Relaxed structures from a DFT study of an adlayer of atomic N on Cu(111)

They can include metastable forms and reference structures, such as a clean host or a free molecule. Learned potentials proposed many of the starting structures, and made any amorphous part.

A slab (Cu64N9), relaxed in rev-vdW-DF2 with the first 32 atoms held:
73
Lattice="10.2041 0 0 -5.102 8.837 0 0 0 20" pbc="T T F"
Cu 1.276 0.736 6
Cu 3.826 0.736 6
Cu 6.378 0.736 6
Cu 8.929 0.736 6
Cu 0 2.946 6
Cu 2.551 2.946 6
Cu 5.102 2.946 6
Cu 7.653 2.946 6
Cu -1.276 5.155 6
Cu 1.275 5.155 6
Cu 3.826 5.155 6
Cu 6.378 5.155 6
Cu -2.551 7.364 6
Cu 0 7.364 6
Cu 2.551 7.364 6
Cu 5.102 7.364 6
Cu 0 0 8.083
Cu 2.551 0 8.083
Cu 5.102 0 8.083
Cu 7.653 0 8.083
Cu -1.276 2.209 8.083
Cu 1.275 2.209 8.083
Cu 3.826 2.209 8.083
Cu 6.378 2.209 8.083
Cu -2.551 4.418 8.083
Cu 0 4.418 8.083
Cu 2.551 4.418 8.083
Cu 5.102 4.418 8.083
Cu -3.827 6.628 8.083
Cu -1.276 6.628 8.083
Cu 1.276 6.628 8.083
Cu 3.826 6.628 8.083
Cu 5.078 1.532 10.063
Cu 3.77 3.62 10.08
Cu -1.296 3.711 10.125
Cu -3.823 8.129 10.075
Cu 3.848 8.123 10.146
Cu -0.017 1.497 10.155
Cu 2.492 1.486 10.2
Cu 7.597 1.46 10.176
Cu 1.213 3.718 10.176
Cu -2.548 5.852 10.174
Cu 0.01 5.908 10.189
Cu 2.554 5.926 10.154
Cu 5.125 5.877 10.162
Cu 1.289 8.101 10.21
Cu -1.262 8.152 10.225
Cu 6.395 3.629 10.263
N 3.844 4.922 11.512
N 6.382 5.803 11.796
Cu -1.298 2.337 12.074
Cu 7.824 0.075 12.225
Cu 5.459 0.578 12.203
Cu -2.746 7.255 12.219
N -1.253 8.34 12.182
Cu -4.872 8.822 12.184
Cu 1.218 2.412 12.255
Cu 4.545 3.375 12.414
Cu 2.154 4.772 12.35
Cu 4.613 6.461 12.543
Cu -0.075 6.952 12.633
Cu 7.231 4.401 12.676
Cu 3.159 1.036 13.328
Cu -0.145 4.348 13.31
N 1.325 1.009 13.508
N 4.802 1.912 13.492
N 1.009 5.746 13.502
N 3.91 8.05 13.464
Cu 2.421 6.931 13.675
N -1.712 3.425 13.766
Cu 6.521 1.875 14.05
Cu -0.42 1.052 14.23
N 8.306 2.308 14.376

A slab (Cu64N9), relaxed in rev-vdW-DF2 with the first 32 atoms held:
73
Lattice="10.2041 0 0 -5.102 8.837 0 0 0 20" pbc="T T F"
Cu 1.276 0.736 6
Cu 3.826 0.736 6
Cu 6.378 0.736 6
Cu 8.929 0.736 6
Cu 0 2.946 6
Cu 2.551 2.946 6
Cu 5.102 2.946 6
Cu 7.653 2.946 6
Cu -1.276 5.155 6
Cu 1.275 5.155 6
Cu 3.826 5.155 6
Cu 6.378 5.155 6
Cu -2.551 7.364 6
Cu 0 7.364 6
Cu 2.551 7.364 6
Cu 5.102 7.364 6
Cu 0 0 8.083
Cu 2.551 0 8.083
Cu 5.102 0 8.083
Cu 7.653 0 8.083
Cu -1.276 2.209 8.083
Cu 1.275 2.209 8.083
Cu 3.826 2.209 8.083
Cu 6.378 2.209 8.083
Cu -2.551 4.418 8.083
Cu 0 4.418 8.083
Cu 2.551 4.418 8.083
Cu 5.102 4.418 8.083
Cu -3.827 6.628 8.083
Cu -1.276 6.628 8.083
Cu 1.276 6.628 8.083
Cu 3.826 6.628 8.083
Cu 5.021 1.502 10.116
Cu 7.667 1.452 10.141
Cu -1.22 3.701 10.137
Cu 3.861 3.756 10.082
Cu 0.028 5.872 10.141
Cu 5.181 5.892 10.093
Cu -1.386 8.086 10.125
Cu 1.226 8.127 10.108
Cu -0.047 1.481 10.192
Cu 2.441 1.46 10.159
Cu 6.438 3.677 10.157
Cu -2.513 5.845 10.178
Cu 2.591 5.881 10.187
Cu 3.801 8.046 10.212
Cu -3.899 8.11 10.178
Cu 1.282 3.667 10.361
N 4.802 1.784 12.025
Cu 7.864 2.929 12.141
Cu -0.249 7.425 12.126
Cu 6.397 0.82 12.202
Cu 3.005 2.799 12.173
Cu -2.768 7.192 12.207
Cu 2.258 7.39 12.223
Cu 8.824 0.534 12.275
Cu 1.13 1.143 12.382
Cu 4.38 6.022 12.362
Cu 3.546 0.508 12.466
Cu 5.447 3.509 12.527
Cu -0.437 4.864 12.524
Cu 2.129 4.955 12.625
N 0.858 6.203 12.88
N 3.782 4.306 13.002
N 6.011 6.275 13.23
Cu 7.201 5.004 13.505
N -2.911 8.673 13.461
N -1.614 3.927 13.644
N -0.249 0.758 13.768
Cu 5.512 7.921 13.777
Cu -0.699 2.443 13.944
N 5.905 0.881 15.331
N 5.189 1.174 16.114

A slab (Cu64N10), relaxed in rev-vdW-DF2 with the first 32 atoms held:
74
Lattice="10.2041 0 0 -5.102 8.837 0 0 0 20" pbc="T T F"
Cu 1.276 0.736 6
Cu 3.826 0.736 6
Cu 6.378 0.736 6
Cu 8.929 0.736 6
Cu 0 2.946 6
Cu 2.551 2.946 6
Cu 5.102 2.946 6
Cu 7.653 2.946 6
Cu -1.276 5.155 6
Cu 1.275 5.155 6
Cu 3.826 5.155 6
Cu 6.378 5.155 6
Cu -2.551 7.364 6
Cu 0 7.364 6
Cu 2.551 7.364 6
Cu 5.102 7.364 6
Cu 0 0 8.083
Cu 2.551 0 8.083
Cu 5.102 0 8.083
Cu 7.653 0 8.083
Cu -1.276 2.209 8.083
Cu 1.275 2.209 8.083
Cu 3.826 2.209 8.083
Cu 6.378 2.209 8.083
Cu -2.551 4.418 8.083
Cu 0 4.418 8.083
Cu 2.551 4.418 8.083
Cu 5.102 4.418 8.083
Cu -3.827 6.628 8.083
Cu -1.276 6.628 8.083
Cu 1.276 6.628 8.083
Cu 3.826 6.628 8.083
Cu 2.553 5.85 10.036
Cu 2.594 1.421 10.129
Cu 7.638 1.483 10.126
Cu 1.268 3.73 10.074
Cu 6.357 3.692 10.133
Cu -3.857 8.12 10.099
Cu 3.839 8.141 10.138
Cu -0.02 1.51 10.152
Cu 3.868 3.645 10.165
Cu -2.577 5.89 10.159
Cu -0.034 5.882 10.181
Cu 5.107 5.922 10.245
Cu -1.318 8.071 10.196
Cu 1.206 8.128 10.172
Cu 5.108 1.493 10.251
Cu -1.338 3.699 10.485
N 1.47 2.369 11.455
N 3.481 6.742 11.512
N 1.236 8.205 12.085
Cu 6.392 5.041 12.244
Cu -2.896 7.35 12.151
Cu 0.982 0.706 12.321
Cu 7.202 2.705 12.305
Cu 3.851 5.001 12.332
Cu 1.725 6.175 12.291
Cu 3.09 2.326 12.438
N -1.228 3.509 12.502
Cu 0.749 3.892 12.507
Cu 3.079 8.429 12.59
Cu -0.253 7.36 12.911
Cu 5.609 0.937 13.112
Cu -1.565 5.244 13.214
N 7.483 1.171 13.415
Cu -0.893 1.81 13.382
N 0.396 5.5 13.393
N 4.795 8.793 13.424
N 5.234 5.174 13.735
Cu 5.136 7.006 13.69
N -1.936 7.069 13.734
Cu 3.3 0.091 13.878
N 4.088 1.758 13.911
Cu 4.874 3.401 13.87

A slab (Cu64N10), relaxed in rev-vdW-DF2 with the first 32 atoms held:
74
Lattice="10.2041 0 0 -5.102 8.837 0 0 0 20" pbc="T T F"
Cu 1.276 0.736 6
Cu 3.826 0.736 6
Cu 6.378 0.736 6
Cu 8.929 0.736 6
Cu 0 2.946 6
Cu 2.551 2.946 6
Cu 5.102 2.946 6
Cu 7.653 2.946 6
Cu -1.276 5.155 6
Cu 1.275 5.155 6
Cu 3.826 5.155 6
Cu 6.378 5.155 6
Cu -2.551 7.364 6
Cu 0 7.364 6
Cu 2.551 7.364 6
Cu 5.102 7.364 6
Cu 0 0 8.083
Cu 2.551 0 8.083
Cu 5.102 0 8.083
Cu 7.653 0 8.083
Cu -1.276 2.209 8.083
Cu 1.275 2.209 8.083
Cu 3.826 2.209 8.083
Cu 6.378 2.209 8.083
Cu -2.551 4.418 8.083
Cu 0 4.418 8.083
Cu 2.551 4.418 8.083
Cu 5.102 4.418 8.083
Cu -3.827 6.628 8.083
Cu -1.276 6.628 8.083
Cu 1.276 6.628 8.083
Cu 3.826 6.628 8.083
Cu 0.039 1.485 10.102
Cu 5.08 1.523 10.144
Cu 7.604 1.472 10.138
Cu 1.265 3.649 10.114
Cu 6.326 3.669 10.117
Cu -2.571 5.851 10.136
Cu -0.055 5.905 10.105
Cu 2.574 6.031 10.062
Cu -3.795 8.024 10.119
Cu -1.33 8.056 10.119
Cu -1.339 3.688 10.216
Cu 3.815 3.691 10.226
Cu 5.08 5.886 10.158
Cu 3.889 8.163 10.223
Cu 2.592 1.432 10.259
Cu 1.158 8.163 10.338
N 2.091 4.826 11.466
N 1.102 2.267 11.793
N -1.241 3.578 12.148
Cu 6.306 5.087 12.132
N 4.534 8.629 12.082
Cu 4.117 0.41 12.214
Cu 1.344 6.425 12.223
Cu -2.558 7.185 12.237
Cu 1.328 0.358 12.29
Cu 7.2 2.852 12.366
Cu 3.634 5.044 12.44
N 0.793 8.284 12.427
Cu 2.661 8.629 12.425
Cu -0.739 1.742 12.573
Cu 0.644 4.004 12.625
Cu 2.776 2.34 12.728
Cu 5.03 7.077 12.949
Cu -1.649 5.048 13.241
N 7.855 1.396 13.556
N 5.085 5.34 13.568
Cu 6.015 1.257 13.687
N 4.257 1.815 13.677
Cu 5.001 3.502 13.728
N 0.28 5.519 13.709
Cu -0.412 7.304 13.662
N -2.101 6.663 13.976

A slab (Cu64N10), relaxed in rev-vdW-DF2 with the first 32 atoms held:
74
Lattice="10.2041 0 0 -5.102 8.837 0 0 0 20" pbc="T T F"
Cu 1.276 0.736 6
Cu 3.826 0.736 6
Cu 6.378 0.736 6
Cu 8.929 0.736 6
Cu 0 2.946 6
Cu 2.551 2.946 6
Cu 5.102 2.946 6
Cu 7.653 2.946 6
Cu -1.276 5.155 6
Cu 1.275 5.155 6
Cu 3.826 5.155 6
Cu 6.378 5.155 6
Cu -2.551 7.364 6
Cu 0 7.364 6
Cu 2.551 7.364 6
Cu 5.102 7.364 6
Cu 0 0 8.083
Cu 2.551 0 8.083
Cu 5.102 0 8.083
Cu 7.653 0 8.083
Cu -1.276 2.209 8.083
Cu 1.275 2.209 8.083
Cu 3.826 2.209 8.083
Cu 6.378 2.209 8.083
Cu -2.551 4.418 8.083
Cu 0 4.418 8.083
Cu 2.551 4.418 8.083
Cu 5.102 4.418 8.083
Cu -3.827 6.628 8.083
Cu -1.276 6.628 8.083
Cu 1.276 6.628 8.083
Cu 3.826 6.628 8.083
Cu -0.033 1.474 10.139
Cu 7.623 1.473 10.138
Cu 1.257 3.685 10.069
Cu 6.335 3.682 10.094
Cu -2.547 5.885 10.107
Cu -0.019 5.922 10.137
Cu 2.606 5.929 10.06
Cu 5.115 5.913 10.141
Cu -3.832 8.059 10.104
Cu 2.547 1.441 10.203
Cu 5.091 1.494 10.223
Cu 3.84 3.678 10.188
Cu -1.296 8.09 10.156
Cu 3.839 8.127 10.179
Cu -1.342 3.715 10.279
Cu 1.257 8.135 10.31
N 2.397 4.597 11.557
N 1.014 2.305 11.692
Cu 6.395 5.132 12.102
Cu 1.151 0.432 12.229
Cu -2.662 7.272 12.163
Cu 3.635 0.548 12.277
Cu 7.166 2.826 12.274
N -1.276 3.61 12.257
Cu 1.67 6.304 12.266
N 1.316 8.162 12.276
Cu 3.932 5.273 12.407
Cu 2.867 2.824 12.465
Cu 0.58 4.095 12.46
Cu -0.746 1.844 12.838
Cu 3.103 8.463 12.799
Cu 5.848 1.033 13.193
Cu -1.615 5.2 13.227
Cu -0.255 7.475 13.195
N 9.922 0.054 13.396
N 7.682 1.413 13.493
N 4.19 1.894 13.46
Cu 5.279 7.136 13.47
N 0.305 5.631 13.564
Cu 5.067 3.486 13.675
N 5.345 5.311 13.669
N -1.894 6.921 13.816

A slab (Cu64N11), relaxed in rev-vdW-DF2 with the first 32 atoms held:
75
Lattice="10.2041 0 0 -5.102 8.837 0 0 0 20" pbc="T T F"
Cu 1.276 0.736 6
Cu 3.826 0.736 6
Cu 6.378 0.736 6
Cu 8.929 0.736 6
Cu 0 2.946 6
Cu 2.551 2.946 6
Cu 5.102 2.946 6
Cu 7.653 2.946 6
Cu -1.276 5.155 6
Cu 1.275 5.155 6
Cu 3.826 5.155 6
Cu 6.378 5.155 6
Cu -2.551 7.364 6
Cu 0 7.364 6
Cu 2.551 7.364 6
Cu 5.102 7.364 6
Cu 0 0 8.083
Cu 2.551 0 8.083
Cu 5.102 0 8.083
Cu 7.653 0 8.083
Cu -1.276 2.209 8.083
Cu 1.275 2.209 8.083
Cu 3.826 2.209 8.083
Cu 6.378 2.209 8.083
Cu -2.551 4.418 8.083
Cu 0 4.418 8.083
Cu 2.551 4.418 8.083
Cu 5.102 4.418 8.083
Cu -3.827 6.628 8.083
Cu -1.276 6.628 8.083
Cu 1.276 6.628 8.083
Cu 3.826 6.628 8.083
Cu 2.576 5.878 10.034
Cu 2.578 1.423 10.126
Cu 1.257 3.693 10.093
Cu -2.562 5.859 10.147
Cu -3.836 8.097 10.12
Cu 3.851 8.146 10.082
Cu -0.044 1.505 10.2
Cu 5.077 1.48 10.198
Cu 7.628 1.475 10.174
Cu 6.379 3.642 10.197
Cu -1.314 3.72 10.164
Cu 3.851 3.654 10.239
Cu -0.046 5.903 10.171
Cu -1.315 8.069 10.213
Cu 1.21 8.128 10.178
Cu 5.171 5.904 10.419
N 1.356 2.131 11.506
N 3.735 6.82 11.495
N 2.411 4.493 11.61
N 1.416 8.203 12.078
Cu -2.821 7.259 12.166
Cu 8.011 2.773 12.275
Cu 6.707 4.867 12.309
Cu 2.011 6.285 12.345
Cu 0.93 0.53 12.42
Cu 3.071 2.091 12.488
Cu 0.811 3.781 12.532
Cu 4.044 4.776 12.551
Cu -0.191 7.223 12.61
Cu 3.32 8.415 12.59
Cu 5.899 0.915 13.103
N 7.769 1.201 13.301
N 0.636 5.493 13.391
N -0.774 3.361 13.508
Cu -1.312 5.141 13.654
N -1.773 6.95 13.692
N 4.933 8.561 13.677
N 4.282 1.605 13.817
N 5.498 4.974 13.752
Cu 5.377 6.802 13.815
Cu 5.174 3.185 13.92
Cu -1.558 8.772 13.888
Cu -0.644 1.565 14.023

A slab (Cu64N11), relaxed in rev-vdW-DF2 with the first 32 atoms held:
75
Lattice="10.2041 0 0 -5.102 8.837 0 0 0 20" pbc="T T F"
Cu 1.276 0.736 6
Cu 3.826 0.736 6
Cu 6.378 0.736 6
Cu 8.929 0.736 6
Cu 0 2.946 6
Cu 2.551 2.946 6
Cu 5.102 2.946 6
Cu 7.653 2.946 6
Cu -1.276 5.155 6
Cu 1.275 5.155 6
Cu 3.826 5.155 6
Cu 6.378 5.155 6
Cu -2.551 7.364 6
Cu 0 7.364 6
Cu 2.551 7.364 6
Cu 5.102 7.364 6
Cu 0 0 8.083
Cu 2.551 0 8.083
Cu 5.102 0 8.083
Cu 7.653 0 8.083
Cu -1.276 2.209 8.083
Cu 1.275 2.209 8.083
Cu 3.826 2.209 8.083
Cu 6.378 2.209 8.083
Cu -2.551 4.418 8.083
Cu 0 4.418 8.083
Cu 2.551 4.418 8.083
Cu 5.102 4.418 8.083
Cu -3.827 6.628 8.083
Cu -1.276 6.628 8.083
Cu 1.276 6.628 8.083
Cu 3.826 6.628 8.083
Cu 7.663 1.454 10.099
Cu -1.289 3.692 10.095
Cu 1.242 3.699 10.143
Cu 3.826 3.725 10.144
Cu 6.318 3.724 10.099
Cu -2.57 5.92 10.083
Cu 1.244 8.023 10.099
Cu -3.827 8.125 10.117
Cu 2.556 1.462 10.223
Cu 5.078 1.569 10.228
Cu -0.061 5.886 10.225
Cu 2.529 5.897 10.194
Cu 5.128 5.944 10.183
Cu -1.265 8.141 10.192
Cu 0.049 1.46 10.299
Cu 3.852 8.119 10.278
N 5.216 0.072 11.403
N 2.525 4.142 11.589
N 7.508 3.678 11.653
N 2.829 7.305 11.721
Cu -2.622 7.257 12.025
Cu 7.146 0.225 12.216
N 0.438 1.917 12.172
Cu 8.815 2.285 12.237
Cu -1.394 4.906 12.338
Cu 3.472 2.724 12.428
Cu 6.256 5.112 12.362
Cu 3.669 5.553 12.465
Cu 1.28 6.566 12.476
Cu 6.294 2.555 12.575
Cu 0.752 3.749 12.686
Cu 4.039 0.282 12.917
Cu 1.539 0.644 12.877
N 0.069 5.488 13.324
N 4.8 2.062 13.686
N 5.035 5.737 13.757
N -2.496 8.16 13.812
Cu -1.1 6.821 13.903
Cu -3.972 7.062 14.043
Cu 4.851 3.925 14.097
Cu 5.973 0.966 14.545
N 1.964 8.808 15.586
N 2.66 8.198 16.202

A slab (Cu64N12), relaxed in rev-vdW-DF2 with the first 32 atoms held:
76
Lattice="10.2041 0 0 -5.102 8.837 0 0 0 20" pbc="T T F"
Cu 1.276 0.736 6
Cu 3.826 0.736 6
Cu 6.378 0.736 6
Cu 8.929 0.736 6
Cu 0 2.946 6
Cu 2.551 2.946 6
Cu 5.102 2.946 6
Cu 7.653 2.946 6
Cu -1.276 5.155 6
Cu 1.275 5.155 6
Cu 3.826 5.155 6
Cu 6.378 5.155 6
Cu -2.551 7.364 6
Cu 0 7.364 6
Cu 2.551 7.364 6
Cu 5.102 7.364 6
Cu 0 0 8.083
Cu 2.551 0 8.083
Cu 5.102 0 8.083
Cu 7.653 0 8.083
Cu -1.276 2.209 8.083
Cu 1.275 2.209 8.083
Cu 3.826 2.209 8.083
Cu 6.378 2.209 8.083
Cu -2.551 4.418 8.083
Cu 0 4.418 8.083
Cu 2.551 4.418 8.083
Cu 5.102 4.418 8.083
Cu -3.827 6.628 8.083
Cu -1.276 6.628 8.083
Cu 1.276 6.628 8.083
Cu 3.826 6.628 8.083
Cu 2.516 1.493 10.028
Cu 3.792 3.703 10.028
Cu 5.067 5.912 10.028
Cu -3.862 8.121 10.028
Cu 7.695 1.448 10.249
Cu 5.052 1.502 10.163
Cu -1.233 3.657 10.25
Cu 6.327 3.711 10.163
Cu -2.601 5.92 10.163
Cu 0.042 5.866 10.25
Cu -1.326 8.129 10.163
Cu 1.318 8.076 10.249
Cu 0.03 1.456 10.266
Cu 1.306 3.665 10.266
Cu 2.581 5.874 10.266
Cu 3.857 8.083 10.266
N 6.233 0.82 11.639
N 7.509 3.029 11.639
N -1.42 5.239 11.639
N -0.145 7.447 11.639
Cu 1.938 0.355 12.074
Cu 3.215 2.563 12.074
Cu 4.49 4.773 12.074
Cu 5.765 6.982 12.074
Cu 7.614 0.021 12.645
Cu 4.567 0.309 12.608
Cu 8.89 2.23 12.645
Cu 5.843 2.519 12.607
Cu -0.039 4.44 12.646
Cu 7.118 4.729 12.607
Cu 1.237 6.649 12.646
Cu -1.811 6.938 12.607
N 3.054 1.184 13.381
N 4.329 3.393 13.381
N 5.605 5.602 13.381
N -3.324 7.811 13.382
N -0.318 1.656 14.039
Cu 1.47 2.096 13.975
N 0.958 3.865 14.038
Cu 2.746 4.305 13.974
N 2.234 6.073 14.039
Cu 4.022 6.514 13.975
N 3.509 8.283 14.039
Cu -4.907 8.724 13.976

A slab (Cu64N12), relaxed in rev-vdW-DF2 with the first 32 atoms held:
76
Lattice="10.2041 0 0 -5.102 8.837 0 0 0 20" pbc="T T F"
Cu 1.276 0.736 6
Cu 3.826 0.736 6
Cu 6.378 0.736 6
Cu 8.929 0.736 6
Cu 0 2.946 6
Cu 2.551 2.946 6
Cu 5.102 2.946 6
Cu 7.653 2.946 6
Cu -1.276 5.155 6
Cu 1.275 5.155 6
Cu 3.826 5.155 6
Cu 6.378 5.155 6
Cu -2.551 7.364 6
Cu 0 7.364 6
Cu 2.551 7.364 6
Cu 5.102 7.364 6
Cu 0 0 8.083
Cu 2.551 0 8.083
Cu 5.102 0 8.083
Cu 7.653 0 8.083
Cu -1.276 2.209 8.083
Cu 1.275 2.209 8.083
Cu 3.826 2.209 8.083
Cu 6.378 2.209 8.083
Cu -2.551 4.418 8.083
Cu 0 4.418 8.083
Cu 2.551 4.418 8.083
Cu 5.102 4.418 8.083
Cu -3.827 6.628 8.083
Cu -1.276 6.628 8.083
Cu 1.276 6.628 8.083
Cu 3.826 6.628 8.083
Cu -0.035 1.492 10.148
Cu 2.518 1.492 10.148
Cu 5.068 1.493 10.149
Cu 7.62 1.492 10.149
Cu 1.242 3.701 10.147
Cu 3.793 3.702 10.148
Cu 6.343 3.702 10.148
Cu -0.035 5.91 10.149
Cu 2.518 5.912 10.148
Cu 5.069 5.911 10.148
Cu -3.86 8.12 10.147
Cu -1.31 8.121 10.149
Cu 1.242 8.12 10.148
Cu -1.31 3.703 10.15
Cu -2.585 5.91 10.151
Cu 3.792 8.121 10.15
Cu 1.235 0.761 12.205
Cu 3.786 0.761 12.21
Cu 6.337 0.761 12.205
Cu 8.888 0.761 12.213
Cu -0.04 2.969 12.205
Cu 2.51 2.97 12.207
Cu 5.061 2.97 12.21
Cu 7.61 2.97 12.207
Cu -1.316 5.179 12.214
Cu 1.236 5.178 12.204
Cu 3.786 5.178 12.207
Cu 6.335 5.178 12.211
Cu -2.593 7.389 12.208
Cu -0.041 7.389 12.204
Cu 2.51 7.388 12.212
Cu 5.061 7.388 12.206
N -0.89 5.389 15.498
N 4.828 0.679 15.619
N 8.992 1.472 15.595
N 2.688 6.941 15.586
N -3.447 7.758 15.643
N 1.969 3.277 15.685
N 2.961 3.4 16.148
N -3.476 8.677 16.248
N 5.72 0.698 16.265
N 8.882 2.273 16.342
N -0.481 6.057 16.272
N 3.534 6.927 16.29
